Relaxed structures: P63mc GaN(10-10) on Pnma Zr3N4(100)

2 cells of GaN(10-10) on 1 of Zr3N4(100), with [1-210] along [010]; the film is strained by +4.3% and +3.0% in the plane and −2.0% along its normal. The learned potential PET-MAD placed the film on the substrate, for up to three pairs of terminations. DFT then relaxed up to 6 Å on each side of the interface, with the rest of the substrate held and the rest of the film rigid, and the same atoms of each slab alone.

The interface (28 Ga, 68 N and 30 Zr atoms), relaxed in r2SCAN+rVV10:
126
Lattice="3.2794 0 0 0 10.8134 0 0 0 56" pbc="T T F"
N 2.455 2.874 6.987
Zr 0.815 4.011 7.28
N 2.459 0.193 7.409
N 2.459 5.668 7.919
Zr 0.818 9.987 7.991
Zr 0.816 6.855 8.718
Zr 2.457 1.744 8.827
N 2.461 8.454 8.759
N 0.817 3.204 9.175
N 0.817 0.17 9.857
Zr 2.459 4.372 10.378
N 0.819 5.771 10.39
Zr 2.46 9.453 10.747
N 2.458 2.429 11.321
N 0.821 8.397 11.465
Zr 0.82 1.345 12.041
N 2.46 5.105 12.372
Zr 0.82 6.418 12.414
N 2.46 10.616 12.768
Zr 0.82 9.216 13.627
N 2.46 7.728 13.68
N 0.82 2.321 13.937
Zr 2.46 3.809 13.989
N 0.82 5.21 14.849
Zr 2.46 1.012 15.203
N 0.82 10.511 15.244
Zr 2.46 6.752 15.575
N 2.46 2.964 16.2
N 0.82 7.849 16.299
Zr 0.82 4.061 16.924
N 2.46 0.302 17.254
Zr 0.82 9.802 17.296
N 2.46 5.604 17.65
Zr 0.82 7.004 18.509
N 2.46 8.492 18.562
N 0.82 3.086 18.819
Zr 2.46 1.597 18.871
N 0.82 0.197 19.731
Zr 2.46 4.395 20.085
N 0.82 5.709 20.127
Zr 2.46 9.468 20.457
N 2.46 2.443 21.082
N 0.82 8.371 21.181
Zr 0.82 1.345 21.806
N 2.46 5.105 22.137
Zr 0.82 6.418 22.178
N 2.46 10.616 22.532
N 2.46 7.728 23.444
Zr 0.82 9.216 23.392
N 0.82 2.321 23.701
Zr 2.46 3.809 23.754
N 0.82 5.21 24.613
Zr 2.46 1.012 24.967
N 0.82 10.511 25.009
Zr 2.456 6.775 25.364
N 2.447 2.964 26.034
N 0.82 7.867 25.99
Zr 0.817 4.092 26.729
N 2.473 0.324 26.949
Zr 0.838 9.762 26.997
N 2.414 5.584 27.518
N 2.492 8.565 28.153
Zr 0.823 7.088 28.449
Zr 2.465 1.536 28.512
N 0.808 3.078 28.721
N 0.839 0.252 29.336
Zr 2.342 4.518 29.695
N 0.717 5.66 29.97
Zr 2.588 9.549 30.037
N 0.898 8.229 30.359
N 2.134 4.015 31.969
Ga 1.828 7.621 31.997
N 2.19 9.595 32.254
Ga 2.124 2.189 32.36
Ga 0.465 4.833 32.782
N 0.259 6.795 32.876
N 0.489 1.41 32.95
Ga 0.54 10.198 33.01
N 0.458 4.135 34.707
Ga 0.389 7.493 34.72
Ga 0.466 2.151 34.826
N 0.475 9.51 34.838
N 2.105 1.418 35.615
Ga 2.09 4.825 35.603
N 2.041 6.821 35.611
Ga 2.112 10.185 35.646
Ga 2.088 2.108 37.446
Ga 2.088 7.515 37.446
N 2.089 4.124 37.464
N 2.089 9.53 37.464
N 0.449 1.421 38.315
Ga 0.45 4.812 38.333
N 0.449 6.827 38.315
Ga 0.45 10.219 38.333
Ga 0.448 2.108 40.148
Ga 0.448 7.515 40.148
N 0.45 4.124 40.166
N 0.45 9.53 40.166
N 2.088 1.421 41.017
Ga 2.089 4.812 41.035
N 2.088 6.827 41.017
Ga 2.089 10.219 41.035
Ga 2.088 2.108 42.85
N 2.089 4.124 42.868
Ga 2.088 7.515 42.85
N 2.089 9.53 42.868
N 0.449 1.421 43.719
Ga 0.45 4.812 43.737
N 0.449 6.827 43.719
Ga 0.45 10.219 43.737
Ga 0.45 2.089 45.563
N 0.449 4.114 45.578
Ga 0.45 7.496 45.563
N 0.449 9.52 45.578
N 2.09 1.417 46.407
Ga 2.09 4.83 46.384
N 2.09 6.824 46.407
Ga 2.09 10.237 46.384
Ga 2.092 2.066 48.333
N 2.091 4.085 48.301
Ga 2.092 7.472 48.333
N 2.091 9.492 48.301
Ga 0.451 4.961 48.831
Ga 0.451 10.367 48.831
N 0.451 1.371 49.033
N 0.451 6.778 49.033

The strained slab of P63mc GaN(10-10) alone (28 Ga and 28 N atoms), relaxed in r2SCAN+rVV10:
56
Lattice="3.2794 0 0 0 10.8134 0 0 0 30.24" pbc="T T F"
N 2.089 4.085 6.692
N 2.088 9.492 6.693
Ga 2.088 2.269 6.877
Ga 2.088 7.675 6.877
N 0.449 1.392 7.412
Ga 0.449 4.781 7.376
N 0.448 6.799 7.412
Ga 0.449 10.187 7.376
Ga 0.448 2.137 9.32
N 0.448 4.131 9.308
Ga 0.448 7.543 9.32
N 0.448 9.538 9.308
N 2.088 1.421 10.135
Ga 2.088 4.801 10.145
N 2.088 6.828 10.135
Ga 2.088 10.207 10.145
Ga 2.087 2.119 11.974
N 2.088 4.134 11.992
Ga 2.087 7.525 11.974
N 2.088 9.541 11.992
N 0.448 1.431 12.843
N 0.448 6.837 12.843
Ga 0.448 4.823 12.861
Ga 0.448 10.229 12.861
Ga 0.447 2.119 14.676
N 0.449 4.134 14.694
Ga 0.447 7.525 14.676
N 0.449 9.541 14.694
N 2.087 1.431 15.545
N 2.087 6.837 15.545
Ga 2.088 4.823 15.563
Ga 2.088 10.229 15.563
Ga 2.087 2.119 17.378
N 2.088 4.134 17.396
Ga 2.087 7.525 17.378
N 2.088 9.541 17.396
N 0.448 1.431 18.247
N 0.448 6.837 18.247
Ga 0.448 4.823 18.265
Ga 0.448 10.229 18.265
Ga 0.449 2.099 20.091
N 0.448 4.124 20.106
Ga 0.449 7.506 20.091
N 0.448 9.53 20.106
N 2.088 1.428 20.935
Ga 2.089 4.84 20.912
N 2.088 6.834 20.935
Ga 2.089 10.247 20.912
N 2.09 4.095 22.829
N 2.09 9.502 22.829
Ga 2.091 2.076 22.861
Ga 2.091 7.482 22.861
Ga 0.45 4.971 23.36
Ga 0.45 10.378 23.36
N 0.45 1.381 23.561
N 0.45 6.788 23.561

The interface (28 Ga, 68 N and 30 Zr atoms), relaxed in r2SCAN+rVV10:
126
Lattice="3.2794 0 0 0 10.8134 0 0 0 57.6" pbc="T T F"
N 0.824 2.45 7.237
Zr 2.46 3.729 7.504
N 0.824 5.266 8.211
Zr 2.45 0.949 8.445
N 0.811 10.53 8.458
Zr 2.459 6.614 9.086
N 2.463 2.999 9.482
N 0.821 7.79 9.665
Zr 0.823 4.029 10.304
Zr 0.815 9.835 10.406
N 2.453 0.337 10.534
N 2.46 5.618 10.92
Zr 0.818 7.105 11.864
N 2.459 8.489 11.898
N 0.822 3.067 12.144
Zr 2.461 1.533 12.24
N 0.82 0.197 13.063
Zr 2.46 4.395 13.417
N 0.82 5.709 13.459
Zr 2.46 9.468 13.789
N 2.46 2.443 14.414
N 0.82 8.371 14.513
Zr 0.82 1.345 15.138
N 2.46 5.105 15.469
Zr 0.82 6.418 15.511
N 2.46 10.616 15.864
Zr 0.82 9.216 16.724
N 2.46 7.728 16.776
N 0.82 2.321 17.033
Zr 2.46 3.809 17.086
N 0.82 5.21 17.945
Zr 2.46 1.012 18.299
N 0.82 10.511 18.341
Zr 2.46 6.752 18.672
N 2.46 2.964 19.296
N 0.82 7.849 19.396
Zr 0.82 4.061 20.02
N 2.46 0.302 20.351
Zr 0.82 9.802 20.393
N 2.46 5.604 20.747
Zr 0.82 7.004 21.606
N 2.46 8.492 21.659
N 0.82 3.086 21.916
Zr 2.46 1.597 21.968
N 0.82 0.197 22.828
Zr 2.46 4.395 23.181
N 0.82 5.709 23.223
Zr 2.46 9.468 23.554
N 2.46 2.443 24.179
N 0.82 8.371 24.278
Zr 0.82 1.345 24.903
N 2.46 5.105 25.233
Zr 0.82 6.418 25.275
N 2.46 10.616 25.629
Zr 0.818 9.266 26.477
N 2.456 7.74 26.55
N 0.813 2.329 26.784
Zr 2.451 3.715 26.797
N 0.813 5.201 27.746
N 0.837 10.474 28.141
Zr 2.474 0.965 28.263
Zr 2.436 6.811 28.438
N 2.445 3.024 29.026
N 0.803 7.798 29.266
Zr 0.809 4.166 29.567
N 2.482 0.27 30.187
Zr 0.845 9.85 30.236
N 2.434 5.579 30.465
Zr 0.833 6.902 31.34
N 2.337 8.479 31.53
N 1.586 6.555 33.413
Ga 1.888 8.607 33.418
N 1.718 1.177 33.533
Ga 1.686 2.99 33.697
Ga 0.086 0.473 34.228
N 0.038 3.872 34.238
Ga 3.244 5.879 34.271
N 0.214 9.29 34.274
N 0.073 1.142 36.145
N 0.038 6.557 36.111
Ga 0.113 8.581 36.096
Ga 0.056 3.122 36.154
Ga 1.715 0.455 36.978
N 1.696 3.86 36.953
Ga 1.683 5.884 36.976
N 1.745 9.252 36.966
N 1.709 1.145 38.813
Ga 1.708 3.16 38.796
N 1.709 6.551 38.813
Ga 1.708 8.567 38.796
Ga 0.069 0.456 39.682
N 0.068 3.848 39.665
Ga 0.069 5.862 39.682
N 0.068 9.254 39.665
N 0.069 1.145 41.515
Ga 0.068 3.16 41.498
N 0.069 6.551 41.515
Ga 0.068 8.567 41.498
Ga 1.709 0.456 42.384
N 1.708 3.848 42.367
Ga 1.709 5.862 42.384
N 1.708 9.254 42.367
N 1.709 1.145 44.217
Ga 1.708 3.16 44.2
N 1.709 6.551 44.217
Ga 1.708 8.567 44.2
Ga 0.069 0.456 45.086
N 0.068 3.848 45.069
Ga 0.069 5.862 45.086
N 0.068 9.254 45.069
N 0.069 1.155 46.927
Ga 0.07 3.179 46.912
N 0.069 6.561 46.927
Ga 0.07 8.586 46.912
Ga 1.71 0.438 47.734
Ga 1.71 5.845 47.734
N 1.709 3.851 47.757
N 1.709 9.258 47.757
N 1.711 1.183 49.651
Ga 1.712 3.203 49.682
N 1.711 6.59 49.651
Ga 1.712 8.609 49.682
Ga 0.071 0.307 50.181
Ga 0.071 5.714 50.181
N 0.071 3.897 50.382
N 0.071 9.304 50.382

The interface (28 Ga, 68 N and 30 Zr atoms), relaxed in r2SCAN+rVV10:
126
Lattice="3.2794 0 0 0 10.8134 0 0 0 57.6" pbc="T T F"
N 2.456 7.894 7.189
Zr 0.817 8.92 7.661
N 0.836 0.218 8.042
N 0.819 5.283 8.616
Zr 2.474 1.109 8.862
Zr 2.458 6.509 8.863
N 0.817 8.097 9.601
N 2.455 2.812 9.949
Zr 0.815 4.086 10.293
N 2.468 0.166 10.666
Zr 0.829 9.7 10.954
N 2.457 5.658 11.096
Zr 0.816 6.895 11.931
N 2.458 8.456 12.041
Zr 2.46 1.676 12.274
N 0.819 3.135 12.339
N 0.82 0.197 13.19
Zr 2.46 4.395 13.544
N 0.82 5.709 13.586
Zr 2.46 9.468 13.916
N 2.46 2.443 14.541
N 0.82 8.371 14.641
Zr 0.82 1.345 15.265
N 2.46 5.105 15.596
Zr 0.82 6.418 15.638
N 2.46 10.616 15.991
N 2.46 7.728 16.903
Zr 0.82 9.216 16.851
N 0.82 2.321 17.161
Zr 2.46 3.809 17.213
N 0.82 5.21 18.073
Zr 2.46 1.012 18.426
N 0.82 10.511 18.468
Zr 2.46 6.752 18.799
N 2.46 2.964 19.424
N 0.82 7.849 19.523
Zr 0.82 4.061 20.148
N 2.46 0.302 20.478
Zr 0.82 9.802 20.52
N 2.46 5.604 20.874
Zr 0.82 7.004 21.733
N 2.46 8.492 21.786
N 0.82 3.086 22.043
Zr 2.46 1.597 22.095
N 0.82 0.197 22.955
Zr 2.46 4.395 23.309
N 0.82 5.709 23.35
Zr 2.46 9.468 23.681
N 2.46 2.443 24.306
N 0.82 8.371 24.405
Zr 0.82 1.345 25.03
N 2.46 5.105 25.36
Zr 0.82 6.418 25.402
N 2.46 10.616 25.756
N 2.459 7.695 26.587
Zr 0.82 9.16 26.658
N 0.82 2.35 26.952
Zr 2.459 3.9 26.967
N 0.82 5.16 27.792
Zr 2.462 1.126 28.132
N 0.822 10.646 28.235
Zr 2.459 6.747 28.611
N 0.819 8 28.975
N 2.46 2.681 29.501
Zr 0.82 4.328 30.037
Zr 0.823 9.722 30.027
N 2.459 5.528 30.262
N 2.463 10.732 30.679
Zr 2.46 1.903 31.49
N 0.82 3.119 31.831
N 0.825 0.714 33.459
Ga 0.823 4.121 33.529
N 0.824 6.005 33.585
Ga 0.825 9.663 33.768
Ga 2.464 6.658 34.249
N 2.464 8.793 34.294
Ga 2.465 1.394 34.431
N 2.463 3.346 34.373
N 2.465 0.647 36.226
Ga 2.464 4.085 36.185
N 2.464 6.081 36.212
Ga 2.464 9.448 36.229
Ga 0.825 6.718 37.045
N 0.825 8.764 37.04
Ga 0.825 1.37 37.088
N 0.824 3.364 37.055
N 0.825 0.659 38.901
Ga 0.824 4.05 38.884
N 0.825 6.066 38.901
Ga 0.824 9.457 38.884
Ga 2.465 1.348 39.77
N 2.464 3.362 39.753
Ga 2.465 6.754 39.77
N 2.464 8.769 39.753
N 2.465 0.659 41.604
Ga 2.463 4.05 41.586
N 2.465 6.066 41.604
Ga 2.463 9.457 41.586
Ga 0.825 1.348 42.472
N 0.824 3.362 42.455
Ga 0.825 6.754 42.472
N 0.824 8.769 42.455
N 0.825 0.659 44.306
Ga 0.824 4.05 44.288
N 0.825 6.066 44.306
Ga 0.824 9.457 44.288
Ga 2.465 1.348 45.174
N 2.464 3.362 45.157
Ga 2.465 6.754 45.174
N 2.464 8.769 45.157
N 2.465 0.649 47.015
Ga 2.465 4.031 47
N 2.465 6.056 47.015
Ga 2.465 9.438 47
Ga 0.826 1.365 47.822
N 0.825 3.359 47.845
Ga 0.826 6.772 47.822
N 0.825 8.766 47.845
N 0.827 0.62 49.739
N 0.827 6.027 49.739
Ga 0.828 4.007 49.77
Ga 0.828 9.414 49.77
Ga 2.466 1.496 50.269
Ga 2.466 6.902 50.269
N 2.466 3.313 50.471
N 2.466 8.72 50.471
